Relaxed structures: amorphous Al0.6B0.4O0.91N0.39 on GaN

The learned potential PET-MAD made the insulator by melting and quenching. DFT then relaxed each cell, the stacks only partly.

A periodic stack with two interfaces, and hydrogen caps where the channel is cut (Al36B24Ga120H18N146O60), relaxed in r2SCAN:
404
Lattice="9.5674 5.5237 0 -9.5674 5.5237 0 0 0 47.2257" pbc="T T T"
Ga -6.353 5.589 -0.001
Ga 4.837 2.85 0.095
Ga 3.252 5.573 0.071
Ga -1.556 8.289 0.11
Ga 1.632 2.744 0.171
Ga -3.244 5.593 0.176
N 0.02 1.828 0.631
N -3.193 1.933 0.602
N -1.602 4.628 0.581
N 1.633 4.628 0.645
N -7.935 4.652 0.646
N 0.088 7.354 0.622
N 3.239 7.42 0.565
N 3.262 1.896 0.706
N -4.815 4.649 0.718
N 4.844 4.681 0.675
N -3.181 7.419 0.746
N -1.533 10.148 0.66
Ga -3.199 1.86 2.546
Ga 3.201 7.386 2.547
Ga -0.008 1.828 2.588
Ga -7.973 4.612 2.578
Ga -4.799 4.598 2.617
Ga -1.592 4.598 2.574
Ga 1.6 4.613 2.604
Ga 4.797 4.617 2.608
Ga 7.98 4.613 2.589
Ga -6.361 7.362 2.628
Ga 0.022 7.362 2.576
Ga -3.191 7.375 2.653
N 0 0 3.237
N -4.784 2.762 3.237
N -1.595 2.762 3.237
N 1.595 2.762 3.237
N 4.784 2.762 3.237
N -6.378 5.524 3.237
N -3.189 5.524 3.237
N 0 5.524 3.237
N 3.189 5.524 3.237
N 6.378 5.524 3.237
N -1.595 8.286 3.237
N 1.595 8.286 3.237
Ga 0 0 5.194
Ga -4.784 2.762 5.194
Ga -1.595 2.762 5.194
Ga 1.595 2.762 5.194
Ga 4.784 2.762 5.194
Ga -6.378 5.524 5.194
Ga -3.189 5.524 5.194
Ga 0 5.524 5.194
Ga 3.189 5.524 5.194
Ga 6.378 5.524 5.194
Ga -1.595 8.286 5.194
Ga 1.595 8.286 5.194
N -3.189 1.841 5.835
N 0 1.841 5.835
N 3.189 1.841 5.835
N -7.973 4.603 5.835
N -4.784 4.603 5.835
N -1.595 4.603 5.835
N 1.595 4.603 5.835
N 4.784 4.603 5.835
N 7.973 4.603 5.835
N -3.189 7.365 5.835
N 0 7.365 5.835
N 3.189 7.365 5.835
Ga -3.189 1.841 7.792
Ga 0 1.841 7.792
Ga 3.189 1.841 7.792
Ga -7.973 4.603 7.792
Ga -4.784 4.603 7.792
Ga -1.595 4.603 7.792
Ga 1.595 4.603 7.792
Ga 4.784 4.603 7.792
Ga 7.973 4.603 7.792
Ga -3.189 7.365 7.792
Ga 0 7.365 7.792
Ga 3.189 7.365 7.792
N 0 0 8.432
N -4.784 2.762 8.432
N -1.595 2.762 8.432
N 1.595 2.762 8.432
N 4.784 2.762 8.432
N -6.378 5.524 8.432
N -3.189 5.524 8.432
N 0 5.524 8.432
N 3.189 5.524 8.432
N 6.378 5.524 8.432
N -1.595 8.286 8.432
N 1.595 8.286 8.432
Ga 0 0 10.389
Ga -4.784 2.762 10.389
Ga -1.595 2.762 10.389
Ga 1.595 2.762 10.389
Ga 4.784 2.762 10.389
Ga -6.378 5.524 10.389
Ga -3.189 5.524 10.389
Ga 0 5.524 10.389
Ga 3.189 5.524 10.389
Ga 6.378 5.524 10.389
Ga -1.595 8.286 10.389
Ga 1.595 8.286 10.389
N -3.189 1.841 11.029
N 0 1.841 11.029
N 3.189 1.841 11.029
N -7.973 4.603 11.029
N -4.784 4.603 11.029
N -1.595 4.603 11.029
N 1.595 4.603 11.029
N 4.784 4.603 11.029
N 7.973 4.603 11.029
N -3.189 7.365 11.029
N 0 7.365 11.029
N 3.189 7.365 11.029
H -3.189 1.841 12.049
H 0 1.841 12.049
H 3.189 1.841 12.049
H -7.973 4.603 12.049
H -1.595 4.603 12.049
H 4.784 4.603 12.049
H -3.189 7.365 12.049
H 0 7.365 12.049
H 3.189 7.365 12.049
H -3.189 1.841 16.009
H 0 1.841 16.009
H 3.189 1.841 16.009
H -7.973 4.603 16.009
H -1.595 4.603 16.009
H 4.784 4.603 16.009
H -3.189 7.365 16.009
H 0 7.365 16.009
H 3.189 7.365 16.009
N -3.189 1.841 17.029
N 0 1.841 17.029
N 3.189 1.841 17.029
N -7.973 4.603 17.029
N -4.784 4.603 17.029
N -1.595 4.603 17.029
N 1.595 4.603 17.029
N 4.784 4.603 17.029
N 7.973 4.603 17.029
N -3.189 7.365 17.029
N 0 7.365 17.029
N 3.189 7.365 17.029
Ga 0 0 17.669
Ga -4.784 2.762 17.669
Ga -1.595 2.762 17.669
Ga 1.595 2.762 17.669
Ga 4.784 2.762 17.669
Ga -6.378 5.524 17.669
Ga -3.189 5.524 17.669
Ga 0 5.524 17.669
Ga 3.189 5.524 17.669
Ga 6.378 5.524 17.669
Ga -1.595 8.286 17.669
Ga 1.595 8.286 17.669
N 0 0 19.626
N -4.784 2.762 19.626
N -1.595 2.762 19.626
N 1.595 2.762 19.626
N 4.784 2.762 19.626
N -6.378 5.524 19.626
N -3.189 5.524 19.626
N 0 5.524 19.626
N 3.189 5.524 19.626
N 6.378 5.524 19.626
N -1.595 8.286 19.626
N 1.595 8.286 19.626
Ga -3.189 1.841 20.266
Ga 0 1.841 20.266
Ga 3.189 1.841 20.266
Ga -7.973 4.603 20.266
Ga -4.784 4.603 20.266
Ga -1.595 4.603 20.266
Ga 1.595 4.603 20.266
Ga 4.784 4.603 20.266
Ga 7.973 4.603 20.266
Ga -3.189 7.365 20.266
Ga 0 7.365 20.266
Ga 3.189 7.365 20.266
N -3.189 1.841 22.223
N 0 1.841 22.223
N 3.189 1.841 22.223
N -7.973 4.603 22.223
N -4.784 4.603 22.223
N -1.595 4.603 22.223
N 1.595 4.603 22.223
N 4.784 4.603 22.223
N 7.973 4.603 22.223
N -3.189 7.365 22.223
N 0 7.365 22.223
N 3.189 7.365 22.223
Ga 0 0 22.863
Ga -4.784 2.762 22.863
Ga -1.595 2.762 22.863
Ga 1.595 2.762 22.863
Ga 4.784 2.762 22.863
Ga -6.378 5.524 22.863
Ga -3.189 5.524 22.863
Ga 0 5.524 22.863
Ga 3.189 5.524 22.863
Ga 6.378 5.524 22.863
Ga -1.595 8.286 22.863
Ga 1.595 8.286 22.863
N 0 0 24.82
N -4.784 2.762 24.82
N -1.595 2.762 24.82
N 1.595 2.762 24.82
N 4.784 2.762 24.82
N -6.378 5.524 24.82
N -3.189 5.524 24.82
N 0 5.524 24.82
N 3.189 5.524 24.82
N 6.378 5.524 24.82
N -1.595 8.286 24.82
N 1.595 8.286 24.82
Ga 0.029 1.83 25.41
Ga -1.575 4.608 25.426
Ga 7.966 4.603 25.436
Ga -3.198 7.38 25.42
Ga 3.174 1.833 25.52
Ga -4.821 4.592 25.469
Ga 1.589 4.596 25.491
Ga 4.788 4.598 25.462
Ga -0.002 7.353 25.454
Ga 3.175 7.366 25.476
Ga 6.376 7.355 25.455
Ga 1.579 10.118 25.482
N 0.073 1.788 27.302
N -1.616 4.605 27.397
N 1.574 4.588 27.436
N 4.791 4.56 27.408
N -3.247 7.337 27.369
N -0.067 7.297 27.366
N 6.391 7.33 27.399
N 3.147 7.367 27.418
N -1.65 10.079 27.367
N 1.495 10.079 27.422
N -4.874 4.581 27.517
N -6.428 7.308 27.499
Ga -3.236 5.491 27.753
Ga -1.535 2.722 27.876
Ga 3.204 5.511 27.993
Ga 9.46 5.531 27.991
Ga -1.61 8.243 27.968
Ga 4.719 2.725 28.096
Ga 6.378 5.48 28.063
Ga 1.493 8.232 28.096
Ga 4.776 8.222 28.094
Ga 1.549 2.768 28.188
Ga -6.548 5.473 28.191
Ga -0.02 5.502 28.162
O -0.698 2.718 29.475
O 3.511 5.501 29.825
O -2.05 8.139 29.796
O 2.107 3.139 29.946
O 9.041 5.354 29.852
N 4.954 7.964 29.924
N 1.02 8.22 29.922
O -7.18 5.274 29.971
O 6.466 5.493 29.966
N 0.338 5.651 30.031
N -4.61 8.095 30.026
B -3.285 8.096 30.11
B -1.53 2.818 30.546
B 0.988 6.922 30.479
Al 0.833 9.912 30.55
Al 2.059 4.831 30.72
B 7.805 5.707 30.724
Al 4.908 6.262 30.732
O -2.037 4.048 30.837
B -4.987 3.3 30.87
Al 3.415 2.598 31.105
N -1.789 1.587 31.277
Al -0.999 5.272 31.471
O 1.794 6.488 31.561
O 7.936 4.727 31.822
Al -6.632 5.279 31.764
N -5.41 3.949 31.928
O -1.977 6.623 32.008
O 3.035 4.05 32.058
O -6.171 6.831 32.165
O 1.256 10.25 32.233
N 4.598 6.358 32.546
B -1.867 1.859 32.657
O 0.006 5.043 32.941
B 7.969 5.062 33.127
B -1.559 7.328 33.078
O -1.622 3 33.214
Al 1.162 6.5 33.249
O -0.215 7.704 33.196
Al 4.002 8.137 33.234
Al 3.579 5.027 33.403
O 7.35 6.257 33.546
N 2.245 7.995 33.678
Al 0.816 9.27 33.708
Al 5.646 6.476 34.137
O -0.96 9.913 34.104
Al -0.484 3.805 34.244
N -2.463 7.638 34.189
O 2.127 5.388 34.345
B -3.307 6.606 34.382
O -4.024 5.591 34.513
N -4.31 2.619 34.558
O 4.81 4.932 34.72
O 0.648 2.801 34.995
B 2.146 8.165 35.133
Al -3.427 4.006 35.24
O -1.689 4.36 35.4
Al -1.798 8.9 35.446
N 1.459 9.4 35.439
B 2.073 5.741 35.801
B 5.117 4.198 35.936
N 2.363 7.102 36.073
O 6.425 4.156 36.167
O 4.127 3.623 36.626
Al 1.022 3.082 36.65
O 1.671 4.79 36.651
N -0.557 8.638 36.69
B 0.759 9.167 36.675
O -3.521 4.315 36.996
O -1.409 6.393 37.02
Al -1.744 4.678 37.28
B -0.761 7.467 37.517
N 2.336 2.176 37.61
O -0.471 3.314 37.65
B -4.798 4.241 37.631
B 3.333 3.175 37.679
Al 2.789 7.808 37.693
O -5.499 5.367 37.79
O 4.331 8.524 37.889
O 1.521 9.18 37.87
Al -6.726 6.228 38.629
O -0.247 7.451 38.795
N 2.414 6.626 38.924
O 3.548 3.791 38.972
O -1.822 4.745 39.151
O -3.409 8.185 39.299
Al -0.712 3.303 39.44
Al 2.281 4.956 39.544
Al 0.891 9.31 39.575
O -7.86 5.41 39.819
Al -0.762 6.038 39.76
Al 4.628 2.69 40.032
O -0.717 9.864 40.082
N 0.535 4.613 40.22
O -5.805 6.687 40.177
B 2.47 7.077 40.231
O -1.107 1.806 40.283
Al -2.158 8.778 40.296
N 1.968 8.309 40.787
O -1.406 7.223 40.929
Al 8.106 5.754 40.98
O 2.909 5.965 41.036
N 6.665 4.672 41.342
Al -7.073 6.03 41.298
O 4.483 3.521 41.567
O 1.943 2.145 41.771
B 5.422 4.46 41.915
Al 0.497 4.458 42.052
B 2.31 8.67 42.099
B -0.398 1.831 42.623
Al -1.387 7.087 42.64
B 2.56 2.893 42.725
N -7.348 4.502 42.749
Al 3.215 5.876 42.711
N -0.664 0.506 42.816
N -0.406 3.108 42.865
N 2.131 4.317 43.04
O -0.54 5.588 42.986
O 2.92 7.69 43.028
O 4.855 5.265 43.063
O -3.024 7.242 43.153
N -0.422 8.584 43.408
Al 0.472 10.18 43.646
O 3.234 2.084 43.669
O -2.831 4.342 44.101
Al -1.116 4.129 44.198
Al 3.078 9.03 44.332
B -0.937 8.301 44.59
Al 8.03 6.376 44.665
Al 1.824 4.399 44.847
Al 5.058 4.793 44.783
Al -3.348 7.354 44.793
B 2.744 1.738 44.891
B -3.866 4.501 44.914
N -4.911 3.566 45.249
O -1.34 2.536 45.33
N 6.513 5.651 45.329
O -0.083 10.969 45.267
O 5.084 3.077 45.433
O 0.204 4.866 45.406
O 3.323 5.27 45.388
O -6.642 6.052 45.439
O 1.724 8.705 45.367
O 1.968 2.745 45.524
O -3.811 5.808 45.606
N -1.7 7.811 45.561
Ga -4.775 2.889 47.045
Ga 1.641 8.356 47.146
Ga -1.568 2.759 47.163
Ga -9.509 5.495 47.154
Ga 0.012 5.518 47.187
Ga 6.464 5.597 47.184

A periodic stack with two interfaces, and hydrogen caps where the channel is cut (Al36B24Ga120H18N146O60), relaxed in r2SCAN:
404
Lattice="9.5674 5.5237 0 -9.5674 5.5237 0 0 0 47.4779" pbc="T T T"
Ga -1.564 2.778 0.005
Ga -1.59 8.282 0.033
Ga -6.386 5.481 0.114
Ga -3.241 5.457 0.062
Ga 6.36 5.488 0.067
Ga 4.747 8.236 0.126
Ga 1.584 8.262 0.079
N 1.585 4.559 0.5
N 4.748 4.569 0.646
N -3.191 7.325 0.628
N 6.388 7.356 0.608
N 1.532 10.147 0.572
N 0.027 1.868 0.66
N -4.826 4.556 0.718
N -1.613 4.604 0.679
N -6.348 7.335 0.676
N -0.007 7.34 0.655
N -1.595 10.119 0.673
N 3.174 7.338 0.764
Ga 1.592 4.598 2.542
Ga -3.183 1.841 2.592
Ga 0.007 1.847 2.595
Ga 3.197 1.847 2.61
Ga -4.786 4.599 2.646
Ga -1.593 4.605 2.601
Ga 4.772 4.595 2.587
Ga -3.192 7.363 2.582
Ga -0.004 7.358 2.596
Ga -1.588 10.126 2.603
Ga 1.578 10.132 2.577
Ga 3.186 7.358 2.651
N 0 0 3.237
N -4.784 2.762 3.237
N -1.595 2.762 3.237
N 1.595 2.762 3.237
N 4.784 2.762 3.237
N -6.378 5.524 3.237
N -3.189 5.524 3.237
N 0 5.524 3.237
N 3.189 5.524 3.237
N 6.378 5.524 3.237
N -1.595 8.286 3.237
N 1.595 8.286 3.237
Ga 0 0 5.194
Ga -4.784 2.762 5.194
Ga -1.595 2.762 5.194
Ga 1.595 2.762 5.194
Ga 4.784 2.762 5.194
Ga -6.378 5.524 5.194
Ga -3.189 5.524 5.194
Ga 0 5.524 5.194
Ga 3.189 5.524 5.194
Ga 6.378 5.524 5.194
Ga -1.595 8.286 5.194
Ga 1.595 8.286 5.194
N -3.189 1.841 5.834
N 0 1.841 5.834
N 3.189 1.841 5.834
N -7.973 4.603 5.834
N -4.784 4.603 5.834
N -1.595 4.603 5.834
N 1.595 4.603 5.834
N 4.784 4.603 5.834
N 7.973 4.603 5.834
N -3.189 7.365 5.834
N 0 7.365 5.834
N 3.189 7.365 5.834
Ga -3.189 1.841 7.791
Ga 0 1.841 7.791
Ga 3.189 1.841 7.791
Ga -7.973 4.603 7.791
Ga -4.784 4.603 7.791
Ga -1.595 4.603 7.791
Ga 1.595 4.603 7.791
Ga 4.784 4.603 7.791
Ga 7.973 4.603 7.791
Ga -3.189 7.365 7.791
Ga 0 7.365 7.791
Ga 3.189 7.365 7.791
N 0 0 8.432
N -4.784 2.762 8.432
N -1.595 2.762 8.432
N 1.595 2.762 8.432
N 4.784 2.762 8.432
N -6.378 5.524 8.432
N -3.189 5.524 8.432
N 0 5.524 8.432
N 3.189 5.524 8.432
N 6.378 5.524 8.432
N -1.595 8.286 8.432
N 1.595 8.286 8.432
Ga 0 0 10.389
Ga -4.784 2.762 10.389
Ga -1.595 2.762 10.389
Ga 1.595 2.762 10.389
Ga 4.784 2.762 10.389
Ga -6.378 5.524 10.389
Ga -3.189 5.524 10.389
Ga 0 5.524 10.389
Ga 3.189 5.524 10.389
Ga 6.378 5.524 10.389
Ga -1.595 8.286 10.389
Ga 1.595 8.286 10.389
N -3.189 1.841 11.029
N 0 1.841 11.029
N 3.189 1.841 11.029
N -7.973 4.603 11.029
N -4.784 4.603 11.029
N -1.595 4.603 11.029
N 1.595 4.603 11.029
N 4.784 4.603 11.029
N 7.973 4.603 11.029
N -3.189 7.365 11.029
N 0 7.365 11.029
N 3.189 7.365 11.029
H -3.189 1.841 12.049
H 0 1.841 12.049
H 3.189 1.841 12.049
H -7.973 4.603 12.049
H -1.595 4.603 12.049
H 4.784 4.603 12.049
H -3.189 7.365 12.049
H 0 7.365 12.049
H 3.189 7.365 12.049
H -3.189 1.841 16.009
H 0 1.841 16.009
H 3.189 1.841 16.009
H -7.973 4.603 16.009
H -1.595 4.603 16.009
H 4.784 4.603 16.009
H -3.189 7.365 16.009
H 0 7.365 16.009
H 3.189 7.365 16.009
N -3.189 1.841 17.029
N 0 1.841 17.029
N 3.189 1.841 17.029
N -7.973 4.603 17.029
N -4.784 4.603 17.029
N -1.595 4.603 17.029
N 1.595 4.603 17.029
N 4.784 4.603 17.029
N 7.973 4.603 17.029
N -3.189 7.365 17.029
N 0 7.365 17.029
N 3.189 7.365 17.029
Ga 0 0 17.669
Ga -4.784 2.762 17.669
Ga -1.595 2.762 17.669
Ga 1.595 2.762 17.669
Ga 4.784 2.762 17.669
Ga -6.378 5.524 17.669
Ga -3.189 5.524 17.669
Ga 0 5.524 17.669
Ga 3.189 5.524 17.669
Ga 6.378 5.524 17.669
Ga -1.595 8.286 17.669
Ga 1.595 8.286 17.669
N 0 0 19.626
N -4.784 2.762 19.626
N -1.595 2.762 19.626
N 1.595 2.762 19.626
N 4.784 2.762 19.626
N -6.378 5.524 19.626
N -3.189 5.524 19.626
N 0 5.524 19.626
N 3.189 5.524 19.626
N 6.378 5.524 19.626
N -1.595 8.286 19.626
N 1.595 8.286 19.626
Ga -3.189 1.841 20.266
Ga 0 1.841 20.266
Ga 3.189 1.841 20.266
Ga -7.973 4.603 20.266
Ga -4.784 4.603 20.266
Ga -1.595 4.603 20.266
Ga 1.595 4.603 20.266
Ga 4.784 4.603 20.266
Ga 7.973 4.603 20.266
Ga -3.189 7.365 20.266
Ga 0 7.365 20.266
Ga 3.189 7.365 20.266
N -3.189 1.841 22.223
N 0 1.841 22.223
N 3.189 1.841 22.223
N -7.973 4.603 22.223
N -4.784 4.603 22.223
N -1.595 4.603 22.223
N 1.595 4.603 22.223
N 4.784 4.603 22.223
N 7.973 4.603 22.223
N -3.189 7.365 22.223
N 0 7.365 22.223
N 3.189 7.365 22.223
Ga 0 0 22.863
Ga -4.784 2.762 22.863
Ga -1.595 2.762 22.863
Ga 1.595 2.762 22.863
Ga 4.784 2.762 22.863
Ga -6.378 5.524 22.863
Ga -3.189 5.524 22.863
Ga 0 5.524 22.863
Ga 3.189 5.524 22.863
Ga 6.378 5.524 22.863
Ga -1.595 8.286 22.863
Ga 1.595 8.286 22.863
N 0 0 24.82
N -4.784 2.762 24.82
N -1.595 2.762 24.82
N 1.595 2.762 24.82
N 4.784 2.762 24.82
N -6.378 5.524 24.82
N -3.189 5.524 24.82
N 0 5.524 24.82
N 3.189 5.524 24.82
N 6.378 5.524 24.82
N -1.595 8.286 24.82
N 1.595 8.286 24.82
Ga 3.199 1.854 25.445
Ga -4.778 4.598 25.424
Ga -1.592 4.604 25.427
Ga 1.6 4.613 25.44
Ga 3.191 7.373 25.418
Ga 1.582 10.128 25.447
Ga -0.002 1.833 25.491
Ga 4.789 4.597 25.503
Ga -3.179 7.379 25.489
Ga -0.011 7.377 25.457
Ga 6.377 7.36 25.51
Ga -1.592 10.122 25.527
N -4.769 4.618 27.339
N -1.57 4.625 27.338
N 3.198 7.411 27.316
N 3.209 1.874 27.389
N -7.983 4.621 27.386
N 1.611 4.638 27.378
N -0.003 7.401 27.384
N 0.022 1.837 27.489
N -3.184 1.852 27.491
N 4.78 4.576 27.462
N -3.152 7.392 27.452
N -1.565 10.122 27.485
Ga -6.367 5.536 27.892
Ga 0.01 5.572 27.937
Ga -4.814 2.785 28.035
Ga 1.636 2.804 27.983
Ga -3.177 5.536 27.954
Ga 3.198 5.593 27.994
Ga 1.613 8.296 27.963
Ga -1.576 2.791 28.077
Ga -4.747 8.25 28.124
Ga 0.023 11.024 28.141
Ga 6.393 5.497 28.208
Ga -1.559 8.27 28.252
O -6.399 5.507 29.72
O 3.381 6.068 29.746
O -5.173 3.052 29.841
O 0.188 5.645 29.817
O 1.57 8.171 29.804
O 1.725 3.081 29.862
N -1.389 3.355 29.931
N -3.259 5.263 29.875
B -2.317 4.306 30.041
O -4.856 7.742 29.976
N 6.407 5.241 30.05
O 0.127 10.812 30.082
N -1.391 8.188 30.172
Al 0.281 3.995 30.509
Al -5.008 4.639 30.6
Al 0.217 7.27 30.606
Al 4.752 5.573 30.731
Al -1.587 10.009 30.694
Al 3.035 7.7 30.846
Al 3.149 2.551 30.884
Al -7.787 5.332 30.872
Al -3.604 7.058 31.214
O 3.839 4.142 31.549
O -6.705 4.067 31.721
O 4.367 6.89 31.849
O 1.5 7.009 31.945
N -7.168 6.753 31.981
O 0.348 4.029 32.167
N -4.399 5.487 32.18
O -2.257 6.583 32.418
O -1.631 9.983 32.431
B 4.693 3.892 32.635
N -4.085 8.248 32.708
Al -6.078 5.321 32.931
B -3.09 5.519 32.917
B 1.712 6.564 33.262
Al -2.184 8.377 33.262
Al 1.341 1.725 33.453
B 0.594 4.286 33.485
Al 4.607 6.898 33.582
N 4.612 4.718 33.84
O -2.689 4.751 33.92
N -8.965 5.605 33.856
O 1.043 5.554 33.859
O -0.523 8.204 33.877
O 2.749 7.151 33.995
O -4.886 3.111 34.103
Al 8.339 5.316 34.071
N 6.328 6.378 34.191
B 5.985 5.01 34.296
N 0.58 3.195 34.38
O 2.741 2.45 34.465
Al 4.474 2.913 34.56
O 6.944 4.06 34.634
B -8.047 4.865 34.587
N -6.568 5.088 34.706
Al -3.568 3.814 35.114
B 0.048 8.267 35.085
Al 3.132 8.638 35.084
O 1.27 9.085 35.188
B 1.691 3.076 35.284
B 7.066 6.872 35.424
O 8.247 6.278 35.582
N -4.688 7.619 36.031
Al -5.562 6.008 36.093
N -3.188 2.376 36.175
O -0.39 7.676 36.176
O -4.013 5.027 36.339
O 1.872 3.242 36.584
B 5.115 7.453 36.702
N 3.855 8.211 36.716
O 5.126 6.07 37.075
Al -4.161 8.366 37.572
N -6.331 5.596 37.724
Al -1.217 7.649 37.666
O -2.532 8.677 37.917
Al -3.515 5.381 37.982
B 4.295 5.573 38.024
Al 2.332 3.745 38.147
Al -6.101 3.814 38.067
O 4.131 4.132 38.072
O -1.854 5.835 38.184
O -4.443 6.837 38.655
B -5.738 6.258 38.792
O 3.578 6.352 38.827
O 0.11 7.332 38.773
N 1.249 4.989 38.877
O -4.352 4.083 39.035
Al 1.905 6.805 39.008
O 2.178 8.757 39.093
Al -0.419 5.705 39.208
O 2.18 2.754 39.747
O -6.215 6.258 40.113
B -4.241 3.799 40.383
B 1.617 8.673 40.361
B 2.483 1.657 40.53
Al 1.249 4.179 40.576
O 1.756 7.349 40.775
N -0.333 5.361 41.006
O -5.417 3.474 41.055
N -3.067 3.818 41.179
N 0.992 9.607 41.226
B -0.266 10.151 41.209
O 0.024 2.818 41.298
N 8.14 5.159 41.388
Al -1.285 4.004 41.591
O 1.917 1.523 41.803
B 3.577 5.1 41.923
N 4.863 5.27 41.857
N 2.216 4.921 41.952
Al 0.944 6.326 42.015
B 0.702 2.014 42.159
Al 6.571 5.112 42.183
B -5.556 3.408 42.393
B -3.194 3.806 42.587
Al 1.321 8.993 43.032
O 3.045 8.477 43.135
O -4.469 3.985 43.221
N -1.976 3.662 43.33
N 0.405 7.468 43.288
O 0.212 1.809 43.452
O 6.572 3.971 43.738
O 6.986 6.25 43.812
O -8.057 4.849 44.022
O -2.346 6.474 44.081
Al -1.43 2.023 44.257
B 6.629 5.119 44.543
Al -0.675 7.108 44.594
Al 1.039 0.766 44.669
Al -3.168 7.955 44.688
Al -1.911 4.753 44.854
Al -4.954 4.294 44.963
B -5.99 7.037 45.495
N -4.818 7.809 45.543
O 2.203 1.922 45.582
O -5.978 5.599 45.635
O -0.503 5.616 45.623
B 3.052 7.384 45.602
O -0.371 0.615 45.677
O -1.448 3.068 45.687
O 3.327 6.069 45.691
O -1.622 8.229 45.683
O 4.211 8.293 45.742
O -3.454 4.779 45.775
O 6.289 5.065 45.812
O 1.829 7.956 45.775
Ga -0.045 5.515 47.421
Ga 3.201 5.531 47.441
Ga 9.467 5.579 47.408
Ga -4.758 8.274 47.404
Ga 1.645 2.675 47.454
